Relaxed crystal structures

Rb2PtH6 (P63mc), relaxed in r2SCAN:
{"group": "P6_3mc", "cell": {"a": 5.886, "c": 9.761}, "sites": [["Pt", "2b", "1/3", "2/3", 0.25], ["Rb", "2b", "1/3", "2/3", 0.8737], ["Rb", "2a", 0, 0, 0.1044], ["H", "6c", 0.4645, 0.5355, 0.1533], ["H", "6c", 0.2016, 0.7984, 0.3475]]}

Rb2PtH6 (P-3m1), relaxed in r2SCAN:
{"group": "P-3m1", "cell": {"a": 5.716, "c": 5.077}, "sites": [["Pt", "1a", 0, 0, 0], ["Rb", "2d", "1/3", "2/3", 0.7156], ["H", "6i", 0.1356, 0.8644, 0.1861]]}

SrBe2H6 (I4/mmm), relaxed in r2SCAN:
{"group": "I4/mmm", "cell": {"a": 6.397, "c": 9.596}, "sites": [["Sr", "4d", 0, 0.5, 0.25], ["Be", "8h", 0.2184, 0.2184, 0], ["H", "8i", 0.2701, 0, 0], ["H", "16m", 0.2087, 0.2087, 0.3716]]}

Na2PtH6 (P63mc), relaxed in r2SCAN:
{"group": "P6_3mc", "cell": {"a": 5.068, "c": 8.633}, "sites": [["Pt", "2b", "1/3", "2/3", 0.25], ["Na", "2b", "1/3", "2/3", 0.8805], ["Na", "2a", 0, 0, 0.1371], ["H", "6c", 0.4852, 0.5148, 0.141], ["H", "6c", 0.1818, 0.8182, 0.3612]]}
